Relaxed crystal structures

As2S3 (C2/c), relaxed in r2SCAN+rVV10:
{"group": "C2/c", "cell": {"a": 10.412, "b": 4.937, "c": 10.476, "beta": 112.66}, "sites": [["As", "8f", 0.8802, 0.3241, 0.3332], ["S", "8f", 0.7609, 0.9772, 0.3793], ["S", "4e", 0, 0.0381, 0.25]]}

As2S3 (P21/c), relaxed in r2SCAN+rVV10:
{"group": "P2_1/c", "cell": {"a": 11.464, "b": 4.287, "c": 11.329, "beta": 121.37}, "sites": [["As", "4e", 0.922, 0.372, 0.3146], ["As", "4e", 0.6433, 0.3733, 0.3181], ["S", "4e", 0.0986, 0.0274, 0.3872], ["S", "4e", 0.5421, 0.021, 0.3849], ["S", "4e", 0.2702, 0.5729, 0.289]]}

As2SeS2 (Pmn21), relaxed in r2SCAN+rVV10:
{"group": "Pmn2_1", "cell": {"a": 11.675, "b": 5.311, "c": 4.319}, "sites": [["As", "4b", 0.1429, 0.8744, 0.864], ["S", "4b", 0.282, 0.7554, 0.5238], ["Se", "2a", 0, 0.0861, 0.5454]]}

As2SeS2 (Pnma), relaxed in r2SCAN+rVV10:
{"group": "Pnma", "cell": {"a": 10.698, "b": 11.698, "c": 4.309}, "sites": [["As", "8d", 0.1914, 0.3916, 0.6429], ["S", "8d", 0.1273, 0.5267, 0.2952], ["Se", "4c", 0.299, 0.25, 0.3258]]}

As2SeS2 (C2/c), relaxed in r2SCAN+rVV10:
{"group": "C2/c", "cell": {"a": 10.911, "b": 4.923, "c": 10.274, "beta": 110.39}, "sites": [["As", "8f", 0.8717, 0.338, 0.3348], ["S", "8f", 0.7549, 0.9875, 0.3783], ["Se", "4e", 0, 0.034, 0.25]]}

As2S3 (Pna21), relaxed in r2SCAN+rVV10:
{"group": "Pna2_1", "cell": {"a": 10.095, "b": 10.853, "c": 4.56}, "sites": [["As", "4a", 0.1533, 0.1863, 0], ["As", "4a", 0.1601, 0.5004, 0.0027], ["S", "4a", 0.2772, 0.8431, 0.2015], ["S", "4a", 0.1297, 0.0373, 0.6551], ["S", "4a", 0.1364, 0.6498, 0.6589]]}
